Relaxed structures from a DFT study of these cases:
- the reaction O-H* + MoF6 → O-MoF5* + HF at a full inhibitor layer of bis(dimethylamino)dimethylsilane (bound by SiMe2(NMe2)2 + H* → SiC4H12N* + C2H7N; 2.1 per nm²), less one molecule per cell, on amorphous SiO2 with 4.1 OH per nm²
- the reaction MoF6 → MoF5* + F* at a full inhibitor layer of bis(dimethylamino)dimethylsilane (bound by SiMe2(NMe2)2 + H* → SiC4H12N* + C2H7N; 2.1 per nm²), less one molecule per cell, on amorphous SiO2 with 4.1 OH per nm²
- MoF6 adsorbed on a full inhibitor layer of bis(dimethylamino)dimethylsilane (bound by SiMe2(NMe2)2 + H* → SiC4H12N* + C2H7N; 2.1 per nm²), less one molecule per cell, on amorphous SiO2 with 4.1 OH per nm²
- the reaction O-[C4H12NSi]* + MoF6 → O-MoF5* + [C4H12NSi]F at a full inhibitor layer of bis(dimethylamino)dimethylsilane (bound by SiMe2(NMe2)2 + H* → SiC4H12N* + C2H7N; 2.1 per nm²), less one molecule per cell, on amorphous SiO2 with 4.1 OH per nm²
- the reaction O-H* + MoF6 → O-MoF5* + HF at a full inhibitor layer of bis(dimethylamino)dimethylsilane (bound by SiMe2(NMe2)2 + H* → SiC4H12N* + C2H7N; 2.1 per nm²) on amorphous SiO2 with 4.1 OH per nm²
- the reaction MoF6 → MoF5* + F* at a full inhibitor layer of bis(dimethylamino)dimethylsilane (bound by SiMe2(NMe2)2 + H* → SiC4H12N* + C2H7N; 2.1 per nm²) on amorphous SiO2 with 4.1 OH per nm²
- MoF6 adsorbed on a full inhibitor layer of bis(dimethylamino)dimethylsilane (bound by SiMe2(NMe2)2 + H* → SiC4H12N* + C2H7N; 2.1 per nm²) on amorphous SiO2 with 4.1 OH per nm²
- the reaction O-[C4H12NSi]* + MoF6 → O-MoF5* + [C4H12NSi]F at a full inhibitor layer of bis(dimethylamino)dimethylsilane (bound by SiMe2(NMe2)2 + H* → SiC4H12N* + C2H7N; 2.1 per nm²) on amorphous SiO2 with 4.1 OH per nm²

They can include metastable forms and reference structures, such as a clean host or a free molecule. Learned potentials proposed many of the starting structures, and made any amorphous part.

A slab (C12F6H45MoN3O60Si32), relaxed in r2SCAN+rVV10 with the first 34 atoms held:
159
Lattice="12.0481 0 0 -0.1842 12.0409 0 0 0 27.5" pbc="T T F"
H 6.495 8.504 6
H 1.397 2.37 6.221
H 5.891 4.253 6.189
H 11.44 11.547 6.235
O 0.269 11.591 6.618
O 0.771 2.226 6.933
O 8.161 3.645 7.092
H 10.633 4.226 7.212
Si 6.606 3.958 7.436
Si 6.571 8.685 7.449
Si 0.771 0.764 7.654
O 7.192 10.182 7.743
H 2.94 4.14 7.884
Si 9.444 3.98 8.027
O 5.941 2.668 8.148
O 7.549 7.546 8.092
O 5.076 8.57 8.086
O 2.237 0.405 8.21
O 6.488 5.182 8.481
O 9.145 0.083 8.704
O 11.695 0.874 8.784
O 9.067 5.368 8.81
O 3.884 10.753 8.875
O 9.703 2.679 8.951
Si 7.654 6.183 8.968
Si 7.948 10.878 9
Si 3.326 0.06 9.347
Si 10.2 1.178 9.301
Si 4.285 9.267 9.312
O 8.806 9.659 9.647
O 2.968 8.441 9.835
O 6.863 11.426 10.101
O 5.329 9.28 10.562
O 2.308 11.819 10.685
Si 3.005 4.291 9.33
O 2.974 5.886 9.475
O 4.47 1.168 9.662
Si 5.367 2.518 9.673
O 4.378 3.749 9.99
O 1.793 3.573 10.138
O 7.314 6.42 10.541
Si 2.824 7.025 10.579
O 6.53 2.634 10.819
O 10.352 1.102 10.906
Si 9.203 9.464 11.213
O 1.388 6.784 11.311
O 10.701 9.952 11.488
O 11.721 3.286 11.569
O 4.119 7.038 11.567
Si 1.289 3.302 11.655
O 8.993 7.948 11.719
Si 7.117 11.477 11.707
O 9.048 3.165 11.826
Si 10.462 2.346 11.95
Si 4.947 8.409 11.904
O 7.956 0.856 12.045
Si 7.605 2.425 12.027
Si 7.634 7.104 11.967
Si 1.995 0.274 12.131
O 8.195 10.359 12.081
O 1.932 1.905 12.198
O 0.326 11.767 12.336
O 6.383 7.996 12.503
O 1.733 4.556 12.624
O 5.868 11.295 12.717
Si 1.2 6.096 12.78
O 3.958 9.268 12.836
Si 11.43 10.556 12.797
O 7.878 6.064 13.186
H 3.97 5.076 13.313
O 0.257 9.308 13.349
O 2.745 11.625 13.265
O 10.781 1.801 13.431
O 7.104 2.751 13.535
O 11.785 6.024 13.49
H 5.632 4.576 13.625
O 1.982 7.175 13.724
H 3.567 2.844 13.915
H 5.121 6.242 13.938
Si 3.375 10.289 13.945
O 10.383 11.213 13.851
C 4.812 5.197 13.989
Si 1.195 8.47 14.367
Si 5.975 11.25 14.363
Si 10.322 0.662 14.491
Si 8.441 6.204 14.684
O 9.784 7.096 14.716
O 7.195 10.279 14.739
O 8.78 0.995 14.81
O 6.245 0.702 14.943
H 3.718 1.377 14.881
Si 7.39 1.835 14.88
C 3.345 2.403 14.886
O 2.326 9.483 14.881
O 4.564 10.706 14.932
H 2.249 2.363 14.984
Si 11.292 6.571 14.96
O 8.721 4.714 15.255
O 0.189 7.802 15.454
H 7.263 9.954 15.646
Si 4.42 4.795 15.737
H 9.525 4.658 15.797
O 7.421 6.97 15.752
O 11.189 0.77 15.851
N 3.987 3.156 15.935
O 11.293 5.409 16.08
H 2.255 5.909 16.082
H 10.08 9.68 16.097
O 7.264 2.664 16.241
H 7.493 3.601 16.197
H 3.585 7.044 16.331
H 1.785 0.828 16.408
C 3.256 6.017 16.504
F 5.776 4.949 16.587
H 2.749 11.537 16.612
H 8.95 10.877 16.741
C 9.909 10.382 16.913
N 0.734 11.041 16.945
H 4.652 1.49 17.01
H 0.255 2.793 17.038
H 1.657 3.855 16.982
C 1.83 11.987 17.004
Si 11.191 11.696 17.075
C 4.185 2.463 17.193
F 7.207 9.212 17.205
H 1.913 9.369 17.405
H 9.918 2.906 17.49
F 9.296 7.496 17.456
C 0.756 3.617 17.552
H 3.194 5.86 17.583
Mo 7.431 7.379 17.556
H 3.246 2.298 17.733
Si 11.686 5.088 17.682
H 0.183 9.165 17.686
H 4.858 3.034 17.832
F 5.616 7.316 17.846
H 9.813 9.821 17.842
C 1.006 9.871 17.76
H 1.22 6.967 17.919
H 2.229 0.273 18.035
F 7.654 5.629 18.06
C 9.61 3.407 18.411
H 8.522 3.502 18.397
H 1.068 3.265 18.538
C 0.391 6.565 18.497
N 10.242 4.707 18.552
H 11.697 7.354 18.616
C 11.15 0.447 18.742
H 1.165 10.12 18.823
H 10.102 0.671 18.942
H 11.735 1.353 18.893
H 9.879 2.757 19.25
F 7.687 7.853 19.331
H 0.764 6.299 19.489
H 11.287 11.757 19.491
C 9.947 5.303 19.846
H 10.232 6.351 19.875
H 8.876 5.244 20.046
H 10.466 4.774 20.661

A slab (C12F6H45MoN3O60Si32), relaxed in r2SCAN+rVV10 with the first 34 atoms held:
159
Lattice="12.0481 0 0 -0.1842 12.0409 0 0 0 27.5" pbc="T T F"
H 6.495 8.504 6
H 1.397 2.37 6.221
H 5.891 4.253 6.189
H 11.44 11.547 6.235
O 0.269 11.591 6.618
O 0.771 2.226 6.933
O 8.161 3.645 7.092
H 10.633 4.226 7.212
Si 6.606 3.958 7.436
Si 6.571 8.685 7.449
Si 0.771 0.764 7.654
O 7.192 10.182 7.743
H 2.94 4.14 7.884
Si 9.444 3.98 8.027
O 5.941 2.668 8.148
O 7.549 7.546 8.092
O 5.076 8.57 8.086
O 2.237 0.405 8.21
O 6.488 5.182 8.481
O 9.145 0.083 8.704
O 11.695 0.874 8.784
O 9.067 5.368 8.81
O 3.884 10.753 8.875
O 9.703 2.679 8.951
Si 7.654 6.183 8.968
Si 7.948 10.878 9
Si 3.326 0.06 9.347
Si 10.2 1.178 9.301
Si 4.285 9.267 9.312
O 8.806 9.659 9.647
O 2.968 8.441 9.835
O 6.863 11.426 10.101
O 5.329 9.28 10.562
O 2.308 11.819 10.685
Si 3.006 4.291 9.33
O 2.978 5.886 9.474
O 4.47 1.168 9.662
Si 5.368 2.517 9.673
O 4.379 3.748 9.991
O 1.793 3.576 10.138
O 7.313 6.42 10.541
Si 2.825 7.025 10.579
O 6.53 2.632 10.819
O 10.352 1.102 10.906
Si 9.201 9.462 11.213
O 1.388 6.781 11.309
O 10.7 9.952 11.485
O 11.722 3.286 11.57
O 4.118 7.039 11.569
Si 1.289 3.303 11.655
O 8.993 7.946 11.719
Si 7.117 11.476 11.708
O 9.049 3.165 11.827
Si 10.462 2.346 11.95
Si 4.949 8.409 11.904
O 7.958 0.855 12.047
Si 7.607 2.423 12.025
Si 7.634 7.101 11.968
Si 1.993 0.275 12.13
O 8.194 10.357 12.081
O 1.934 1.907 12.2
O 0.323 11.77 12.332
O 6.383 7.994 12.503
O 1.733 4.556 12.626
O 5.868 11.296 12.718
Si 1.199 6.097 12.779
O 3.959 9.269 12.836
Si 11.429 10.558 12.793
O 7.879 6.059 13.184
H 3.971 5.069 13.309
O 0.259 9.312 13.344
O 2.741 11.627 13.266
O 10.782 1.801 13.432
O 7.104 2.749 13.533
O 11.786 6.025 13.49
H 5.624 4.545 13.633
O 1.982 7.176 13.722
O 10.382 11.213 13.848
H 3.57 2.833 13.92
H 5.139 6.22 13.933
Si 3.374 10.291 13.944
C 4.812 5.18 13.988
Si 1.194 8.471 14.362
Si 5.976 11.247 14.366
Si 10.323 0.661 14.49
Si 8.432 6.208 14.688
O 9.78 7.095 14.711
O 7.191 10.277 14.746
O 8.784 1 14.818
O 6.246 0.702 14.941
H 3.717 1.369 14.898
Si 7.391 1.835 14.879
C 3.34 2.394 14.89
O 2.322 9.485 14.88
O 4.559 10.712 14.932
H 2.244 2.352 14.979
Si 11.286 6.573 14.959
O 8.716 4.714 15.251
O 0.186 7.805 15.448
H 7.239 9.924 15.648
Si 4.407 4.8 15.737
O 7.406 6.97 15.739
O 11.198 0.762 15.848
H 9.498 4.663 15.823
N 3.964 3.156 15.943
O 11.3 5.413 16.079
H 2.232 5.912 16.068
H 10.104 9.669 16.078
O 7.248 2.669 16.237
H 7.477 3.606 16.196
H 3.57 7.037 16.328
H 1.782 0.841 16.435
C 3.23 6.012 16.496
F 5.752 4.937 16.598
H 2.756 11.555 16.616
H 8.962 10.844 16.736
C 9.928 10.362 16.901
H 4.678 1.502 17.002
H 0.254 2.794 17.034
H 1.66 3.852 16.968
N 0.747 11.048 16.964
C 1.838 11.996 17.019
Si 11.192 11.688 17.072
C 4.187 2.461 17.194
F 7.201 9.224 17.191
F 9.301 7.469 17.449
H 1.932 9.377 17.403
H 9.937 2.89 17.479
C 0.762 3.616 17.544
H 3.166 5.852 17.574
Mo 7.421 7.379 17.553
H 3.252 2.267 17.731
Si 11.691 5.087 17.678
H 0.202 9.163 17.681
H 4.844 3.048 17.836
F 5.596 7.317 17.844
H 9.839 9.787 17.823
C 1.024 9.869 17.763
H 1.211 6.976 17.934
H 2.245 0.272 18.052
F 7.632 5.616 18.061
C 9.615 3.391 18.395
H 8.529 3.496 18.363
H 1.078 3.263 18.529
C 0.384 6.562 18.506
N 10.254 4.684 18.551
H 11.682 7.343 18.629
C 11.148 0.44 18.738
H 1.181 10.108 18.828
H 10.099 0.658 18.937
H 11.729 1.35 18.884
H 9.863 2.736 19.238
F 7.68 7.861 19.325
H 0.757 6.292 19.498
H 11.29 11.754 19.489
C 9.93 5.293 19.831
H 10.185 6.35 19.844
H 8.858 5.208 20.018
H 10.454 4.792 20.659

A slab (C8F5H33MoN2O60Si31), relaxed in r2SCAN+rVV10 with the first 34 atoms held:
140
Lattice="12.0481 0 0 -0.1842 12.0409 0 0 0 27.5" pbc="T T F"
H 6.495 8.504 6
H 1.397 2.37 6.221
H 5.891 4.253 6.189
H 11.44 11.547 6.235
O 0.269 11.591 6.618
O 0.771 2.226 6.933
O 8.161 3.645 7.092
H 10.633 4.226 7.212
Si 6.606 3.958 7.436
Si 6.571 8.685 7.449
Si 0.771 0.764 7.654
O 7.192 10.182 7.743
H 2.94 4.14 7.884
Si 9.444 3.98 8.027
O 5.941 2.668 8.148
O 7.549 7.546 8.092
O 5.076 8.57 8.086
O 2.237 0.405 8.21
O 6.488 5.182 8.481
O 9.145 0.083 8.704
O 11.695 0.874 8.784
O 9.067 5.368 8.81
O 3.884 10.753 8.875
O 9.703 2.679 8.951
Si 7.654 6.183 8.968
Si 7.948 10.878 9
Si 3.326 0.06 9.347
Si 10.2 1.178 9.301
Si 4.285 9.267 9.312
O 8.806 9.659 9.647
O 2.968 8.441 9.835
O 6.863 11.426 10.101
O 5.329 9.28 10.562
O 2.308 11.819 10.685
Si 3.008 4.299 9.333
O 3.019 5.895 9.466
O 4.471 1.163 9.66
Si 5.361 2.515 9.662
O 4.373 3.74 9.989
O 1.792 3.62 10.167
O 7.301 6.464 10.514
Si 2.861 7.024 10.577
O 6.541 2.639 10.776
O 10.341 1.093 10.907
Si 9.195 9.482 11.214
O 1.417 6.804 11.285
O 10.686 10.009 11.457
O 11.725 3.261 11.575
O 4.14 7.033 11.587
Si 1.292 3.322 11.682
O 9.014 7.964 11.735
Si 7.101 11.488 11.714
O 9.045 3.171 11.793
Si 10.45 2.343 11.943
Si 7.667 7.09 11.944
Si 4.975 8.401 11.922
O 7.936 0.873 12.045
Si 7.596 2.447 11.992
Si 2.004 0.302 12.131
O 8.172 10.358 12.089
O 1.975 1.937 12.218
O 0.309 11.851 12.328
O 6.416 7.962 12.522
O 1.657 4.59 12.664
Si 1.147 6.14 12.74
O 5.863 11.318 12.744
O 3.977 9.266 12.848
Si 11.415 10.626 12.758
O 7.986 5.91 13.004
O 11.656 6.202 13.288
O 0.276 9.394 13.286
O 2.731 11.62 13.264
O 10.733 1.816 13.441
O 7.052 2.824 13.471
O 1.895 7.178 13.758
O 10.336 11.237 13.812
Si 3.363 10.283 13.946
Si 1.133 8.515 14.337
Si 5.926 11.344 14.4
Si 10.219 0.67 14.465
Si 8.538 5.736 14.495
O 8.68 1.043 14.766
Si 7.312 1.923 14.825
O 9.149 4.26 14.776
Si 11.26 6.582 14.837
O 6.127 0.832 14.896
O 9.656 6.848 14.87
O 2.285 9.495 14.88
O 7.187 10.509 14.944
O 4.541 10.716 14.943
F 5.008 7.318 15.022
H 10.057 4.241 15.12
O 0.015 7.903 15.358
H 7.04 9.691 15.433
O 7.244 5.941 15.501
O 11.617 5.314 15.764
O 11.035 0.742 15.855
H 1.616 0.767 15.989
H 10.155 9.628 16.142
O 7.19 2.809 16.168
H 7.85 3.505 16.234
H 1.723 3.37 16.542
F 4.848 5.177 16.487
Mo 5.901 6.677 16.51
H 2.595 11.558 16.469
F 6.879 8.282 16.573
C 1.899 0.082 16.787
H 0.158 2.617 16.806
H 8.87 10.638 16.801
H 2.246 6.233 17.027
C 9.888 10.281 16.973
N 0.627 11.21 17.084
Si 11.026 11.738 17.129
C 0.861 3.344 17.214
Si 0.142 5.039 17.325
F 4.643 7.551 17.545
H 1.872 9.588 17.535
H 10.008 3.362 17.632
H 2.198 0.679 17.662
H 8.891 4.752 17.724
H 1.066 7.319 17.744
C 1.432 6.294 17.754
H 9.871 9.685 17.889
C 1.033 10.139 17.973
F 6.71 6.123 18.078
H 0.209 9.441 18.128
H 1.208 2.988 18.186
C 9.73 4.238 18.224
N 10.86 5.126 18.406
H 9.721 6.91 18.591
C 10.788 0.631 18.684
H 9.737 0.936 18.673
H 1.86 6.089 18.738
H 11.398 1.525 18.822
H 1.361 10.511 18.956
C 10.493 6.333 19.124
H 9.348 3.879 19.186
H 11.362 6.972 19.272
H 10.749 12.03 19.557
H 10.086 6.081 20.109

A slab (C8F5H33MoN2O60Si31), relaxed in r2SCAN+rVV10 with the first 34 atoms held:
140
Lattice="12.0481 0 0 -0.1842 12.0409 0 0 0 27.5" pbc="T T F"
H 6.495 8.504 6
H 1.397 2.37 6.221
H 5.891 4.253 6.189
H 11.44 11.547 6.235
O 0.269 11.591 6.618
O 0.771 2.226 6.933
O 8.161 3.645 7.092
H 10.633 4.226 7.212
Si 6.606 3.958 7.436
Si 6.571 8.685 7.449
Si 0.771 0.764 7.654
O 7.192 10.182 7.743
H 2.94 4.14 7.884
Si 9.444 3.98 8.027
O 5.941 2.668 8.148
O 7.549 7.546 8.092
O 5.076 8.57 8.086
O 2.237 0.405 8.21
O 6.488 5.182 8.481
O 9.145 0.083 8.704
O 11.695 0.874 8.784
O 9.067 5.368 8.81
O 3.884 10.753 8.875
O 9.703 2.679 8.951
Si 7.654 6.183 8.968
Si 7.948 10.878 9
Si 3.326 0.06 9.347
Si 10.2 1.178 9.301
Si 4.285 9.267 9.312
O 8.806 9.659 9.647
O 2.968 8.441 9.835
O 6.863 11.426 10.101
O 5.329 9.28 10.562
O 2.308 11.819 10.685
Si 3.009 4.299 9.332
O 3.022 5.895 9.465
O 4.471 1.163 9.661
Si 5.362 2.515 9.663
O 4.373 3.74 9.99
O 1.792 3.622 10.167
O 7.302 6.464 10.514
Si 2.863 7.024 10.576
O 6.541 2.638 10.778
O 10.34 1.093 10.907
Si 9.195 9.481 11.214
O 1.418 6.803 11.283
O 10.686 10.01 11.454
O 11.725 3.261 11.574
O 4.141 7.033 11.587
Si 1.291 3.323 11.681
O 9.015 7.964 11.735
Si 7.101 11.487 11.715
O 9.045 3.17 11.794
Si 10.45 2.344 11.941
Si 7.668 7.089 11.945
Si 4.976 8.401 11.922
O 7.936 0.872 12.046
Si 7.596 2.446 11.994
Si 2.004 0.303 12.13
O 8.174 10.359 12.089
O 1.976 1.939 12.219
O 0.308 11.854 12.325
O 6.417 7.964 12.52
O 1.655 4.59 12.665
Si 1.147 6.14 12.739
O 5.864 11.315 12.745
O 3.975 9.267 12.846
Si 11.417 10.626 12.752
O 7.985 5.911 13.005
O 11.655 6.207 13.283
O 0.282 9.395 13.276
O 2.729 11.621 13.264
O 10.735 1.814 13.439
O 7.054 2.821 13.475
O 1.896 7.178 13.755
O 10.341 11.233 13.813
Si 3.363 10.284 13.944
Si 1.134 8.515 14.33
Si 5.928 11.339 14.402
Si 10.221 0.668 14.461
Si 8.531 5.741 14.5
O 8.684 1.038 14.768
Si 7.315 1.92 14.829
O 9.145 4.265 14.783
Si 11.256 6.586 14.832
O 6.133 0.827 14.898
O 9.654 6.852 14.868
O 2.281 9.498 14.88
O 7.186 10.5 14.946
O 4.538 10.719 14.943
F 5.009 7.337 15.02
H 10.052 4.25 15.128
O 0.012 7.91 15.35
H 7.038 9.681 15.437
O 7.239 5.945 15.504
O 11.618 5.32 15.759
O 11.044 0.739 15.851
H 1.606 0.77 15.98
O 7.194 2.802 16.173
H 7.829 3.521 16.227
H 10.191 9.615 16.152
H 1.727 3.375 16.527
F 4.829 5.203 16.503
Mo 5.901 6.696 16.514
H 2.591 11.56 16.456
F 6.903 8.295 16.567
C 1.904 0.094 16.78
H 0.161 2.627 16.808
H 8.884 10.619 16.776
H 2.257 6.245 16.977
C 9.903 10.275 16.971
N 0.635 11.237 17.121
Si 11.018 11.746 17.131
C 0.871 3.354 17.206
Si 0.157 5.052 17.316
F 4.654 7.596 17.542
H 1.878 9.601 17.527
H 2.222 0.701 17.642
H 10.022 3.387 17.645
H 8.913 4.78 17.743
C 1.457 6.306 17.721
H 1.088 7.33 17.719
H 9.876 9.69 17.893
C 1.051 10.153 17.986
F 6.704 6.137 18.088
H 1.225 3.003 18.177
C 9.752 4.263 18.239
H 0.224 9.462 18.156
N 10.889 5.147 18.412
H 9.765 6.94 18.598
C 10.776 0.64 18.683
H 9.729 0.956 18.657
H 1.906 6.101 18.695
H 11.395 1.526 18.825
H 1.404 10.518 18.963
C 10.532 6.356 19.13
H 9.376 3.907 19.204
H 11.407 6.987 19.281
H 10.72 12.037 19.556
H 10.123 6.106 20.115

A slab (C8F6H34MoN2O60Si31), relaxed in r2SCAN+rVV10 with the first 34 atoms held:
142
Lattice="12.0481 0 0 -0.1842 12.0409 0 0 0 27.5" pbc="T T F"
H 6.495 8.504 6
H 1.397 2.37 6.221
H 5.891 4.253 6.189
H 11.44 11.547 6.235
O 0.269 11.591 6.618
O 0.771 2.226 6.933
O 8.161 3.645 7.092
H 10.633 4.226 7.212
Si 6.606 3.958 7.436
Si 6.571 8.685 7.449
Si 0.771 0.764 7.654
O 7.192 10.182 7.743
H 2.94 4.14 7.884
Si 9.444 3.98 8.027
O 5.941 2.668 8.148
O 7.549 7.546 8.092
O 5.076 8.57 8.086
O 2.237 0.405 8.21
O 6.488 5.182 8.481
O 9.145 0.083 8.704
O 11.695 0.874 8.784
O 9.067 5.368 8.81
O 3.884 10.753 8.875
O 9.703 2.679 8.951
Si 7.654 6.183 8.968
Si 7.948 10.878 9
Si 3.326 0.06 9.347
Si 10.2 1.178 9.301
Si 4.285 9.267 9.312
O 8.806 9.659 9.647
O 2.968 8.441 9.835
O 6.863 11.426 10.101
O 5.329 9.28 10.562
O 2.308 11.819 10.685
Si 3.019 4.298 9.33
O 3.037 5.894 9.459
O 4.471 1.162 9.658
Si 5.364 2.511 9.664
O 4.383 3.742 9.991
O 1.805 3.614 10.16
O 7.307 6.456 10.519
Si 2.861 7.021 10.568
O 6.532 2.616 10.792
O 10.35 1.099 10.902
Si 9.176 9.469 11.219
O 1.414 6.793 11.262
O 11.722 3.289 11.541
O 10.663 9.998 11.475
O 4.132 7.038 11.589
Si 1.288 3.322 11.67
O 8.998 7.959 11.749
Si 7.092 11.501 11.708
O 9.037 3.177 11.755
Si 10.45 2.37 11.915
Si 4.975 8.403 11.923
O 7.968 0.864 12.042
Si 7.606 2.437 11.995
Si 7.667 7.057 11.967
Si 1.99 0.292 12.129
O 8.141 10.345 12.106
O 1.948 1.928 12.215
O 0.301 11.82 12.325
O 6.405 7.938 12.526
O 1.672 4.585 12.652
Si 1.153 6.135 12.722
O 5.84 11.367 12.723
Si 11.407 10.603 12.771
O 4.003 9.263 12.882
O 7.975 5.898 13.033
O 11.672 6.198 13.269
O 0.247 9.368 13.32
O 2.716 11.609 13.259
O 10.749 1.834 13.401
O 7.082 2.787 13.486
H 4.954 5.418 13.63
O 1.92 7.176 13.727
O 10.326 11.234 13.82
Si 3.359 10.29 13.963
Si 1.132 8.482 14.345
Si 10.287 0.697 14.448
H 7.907 10.291 14.358
Si 5.926 11.349 14.382
Si 8.545 5.627 14.523
H 4.887 3.933 14.572
O 9.25 4.16 14.583
C 4.714 5.009 14.615
O 8.747 1.014 14.795
H 3.649 5.187 14.78
Si 11.276 6.506 14.839
O 6.207 0.809 14.945
Si 7.388 1.91 14.852
O 9.68 6.738 14.905
O 2.272 9.49 14.883
O 7.103 10.365 14.882
O 4.528 10.775 14.944
H 10.092 4.107 15.058
H 5.761 8.166 15.053
O 0.052 7.818 15.37
O 7.348 5.665 15.594
O 11.238 0.845 15.745
H 2.179 3.586 15.656
O 11.667 5.203 15.696
H 0.889 2.383 15.8
F 9.497 9.378 15.834
Si 5.719 5.87 15.909
C 5.385 7.684 15.956
H 4.31 7.873 16.021
H 7.545 3.724 16.127
O 7.258 2.805 16.182
H 11.382 0.074 16.304
C 1.457 3.139 16.344
H 4.335 3.514 16.79
H 5.865 8.187 16.797
Si 0.34 4.459 16.992
H 2.022 2.639 17.133
H 2.074 6.184 17.33
F 11.286 10.467 17.314
N 5.436 5.165 17.46
F 8.845 11.304 17.482
Mo 9.633 9.644 17.635
C 4.751 3.919 17.709
H 9.908 5.509 17.727
F 10.458 7.997 17.817
N 11.076 3.764 17.871
C 1.252 5.779 17.929
F 7.997 8.858 17.936
H 5.436 3.168 18.122
H 9.008 4.024 18.096
H 10.198 1.891 18.23
H 11.962 1.886 18.151
H 0.596 6.611 18.196
C 9.943 4.569 18.28
H 3.933 4.064 18.429
H 6.615 6.629 18.402
C 11.101 2.458 18.492
C 6.088 5.702 18.634
H 1.682 5.378 18.85
H 6.819 4.988 19.038
H 9.978 4.813 19.351
H 5.36 5.91 19.429
F 9.863 9.932 19.431
H 11.141 2.534 19.587

A slab (C8F6H34MoN2O60Si31), relaxed in r2SCAN+rVV10 with the first 34 atoms held:
142
Lattice="12.0481 0 0 -0.1842 12.0409 0 0 0 27.5" pbc="T T F"
H 6.495 8.504 6
H 1.397 2.37 6.221
H 5.891 4.253 6.189
H 11.44 11.547 6.235
O 0.269 11.591 6.618
O 0.771 2.226 6.933
O 8.161 3.645 7.092
H 10.633 4.226 7.212
Si 6.606 3.958 7.436
Si 6.571 8.685 7.449
Si 0.771 0.764 7.654
O 7.192 10.182 7.743
H 2.94 4.14 7.884
Si 9.444 3.98 8.027
O 5.941 2.668 8.148
O 7.549 7.546 8.092
O 5.076 8.57 8.086
O 2.237 0.405 8.21
O 6.488 5.182 8.481
O 9.145 0.083 8.704
O 11.695 0.874 8.784
O 9.067 5.368 8.81
O 3.884 10.753 8.875
O 9.703 2.679 8.951
Si 7.654 6.183 8.968
Si 7.948 10.878 9
Si 3.326 0.06 9.347
Si 10.2 1.178 9.301
Si 4.285 9.267 9.312
O 8.806 9.659 9.647
O 2.968 8.441 9.835
O 6.863 11.426 10.101
O 5.329 9.28 10.562
O 2.308 11.819 10.685
Si 3.024 4.295 9.329
O 3.026 5.89 9.464
O 4.473 1.162 9.66
Si 5.367 2.511 9.663
O 4.392 3.744 9.992
O 1.815 3.585 10.143
O 7.316 6.456 10.523
Si 2.851 7.021 10.572
O 6.559 2.617 10.773
O 10.342 1.081 10.899
Si 9.188 9.487 11.224
O 1.4 6.785 11.262
O 11.741 3.261 11.53
O 10.654 10.044 11.53
O 4.129 7.035 11.586
Si 1.311 3.307 11.66
O 9.012 7.971 11.731
Si 7.087 11.49 11.708
O 9.06 3.163 11.836
Si 10.485 2.329 11.918
Si 4.967 8.401 11.919
O 7.971 0.853 12.036
Si 7.599 2.416 11.996
Si 7.666 7.094 11.961
Si 2.005 0.28 12.142
O 8.139 10.343 12.109
O 1.964 1.918 12.216
O 0.32 11.811 12.372
O 6.405 7.969 12.515
O 1.708 4.575 12.623
Si 1.169 6.118 12.728
O 5.843 11.359 12.73
Si 11.398 10.623 12.846
O 3.99 9.262 12.868
O 7.975 5.976 13.064
O 11.711 6.109 13.336
O 2.75 11.612 13.266
O 10.76 1.826 13.407
O 0.209 9.357 13.376
O 7.053 2.776 13.473
H 9.291 3.861 13.596
O 1.94 7.185 13.699
O 10.346 11.276 13.914
Si 3.369 10.279 13.968
Si 1.142 8.466 14.358
H 7.978 10.37 14.406
Si 5.947 11.322 14.389
Si 10.307 0.751 14.539
O 9.273 4.22 14.494
Si 8.58 5.686 14.535
O 8.746 1.088 14.826
Si 7.35 1.926 14.863
Si 11.319 6.438 14.908
O 9.734 6.763 14.942
O 2.279 9.486 14.881
O 7.138 10.344 14.877
O 4.561 10.719 14.948
O 6.214 0.78 14.954
H 1.455 2.77 15.115
H 5.385 7.958 15.13
H 4.537 6.413 15.202
H 2.518 4.158 15.362
O 0.118 7.754 15.397
O 7.432 5.668 15.658
O 11.221 0.877 15.841
O 11.692 5.199 15.842
C 5.029 7.178 15.808
C 1.888 3.427 15.875
H 7.292 3.823 16.036
O 7.167 2.868 16.15
H 11.29 1.754 16.327
H 2.541 2.82 16.506
H 4.286 7.636 16.465
Si 6.491 6.531 16.741
H 7.778 8.609 16.691
F 11.319 10.066 16.7
Si 0.547 4.267 16.838
H 9.732 4.096 17.046
H 4.092 5.061 17.171
N 11.503 3.038 17.452
C 7.555 7.864 17.459
H 4.999 3.595 17.591
C 10.154 3.466 17.827
H 1.772 6.177 17.817
H 8.506 7.476 17.827
H 9.506 2.591 17.936
C 4.788 4.631 17.889
F 1.251 8.838 17.864
N 6.001 5.418 17.959
F 10.895 7.805 17.956
H 1.025 1.838 18.202
C 1.184 5.345 18.212
H 7.052 8.376 18.281
Mo 11.641 9.437 18.381
C 0.033 2.185 18.497
H 11.456 1.3 18.636
H 7.234 3.881 18.717
H 10.145 4.018 18.778
H 0.351 5.773 18.776
H 4.295 4.607 18.868
H 1.814 4.791 18.91
C 6.939 4.915 18.942
F 9.995 10.053 18.92
F 0.348 11.038 18.876
H 7.838 5.531 18.968
H 0.111 2.706 19.46
H 6.492 4.925 19.943
F -0.111 8.791 20.076
